Relaxed crystal structures

ZrTaSe4 (P2/m), relaxed in r2SCAN:
{"group": "P2/m", "cell": {"a": 6.339, "b": 3.636, "c": 6.467, "beta": 90.33}, "sites": [["Zr", "1a", 0, 0, 0], ["Ta", "1e", 0.5, 0.5, 0], ["Se", "2m", 0.3429, 0, 0.246], ["Se", "2n", 0.1767, 0.5, 0.7501]]}

Zr4TaGe4 (P41), relaxed in r2SCAN:
{"group": "P4_1", "cell": {"a": 7.149, "c": 13.111}, "sites": [["Zr", "4a", 0.0019, 0.1634, 0], ["Zr", "4a", 0.0024, 0.3439, 0.6004], ["Zr", "4a", 0.1671, 0.329, 0.2213], ["Zr", "4a", 0.3444, 0.4962, 0.4438], ["Ta", "4a", 0.1587, 0.5079, 0.8437], ["Ge", "4a", 0.0375, 0.1992, 0.4055], ["Ge", "4a", 0.1318, 0.6963, 0.3023], ["Ge", "4a", 0.2099, 0.6398, 0.6443], ["Ge", "4a", 0.2981, 0.4601, 0.0358]]}
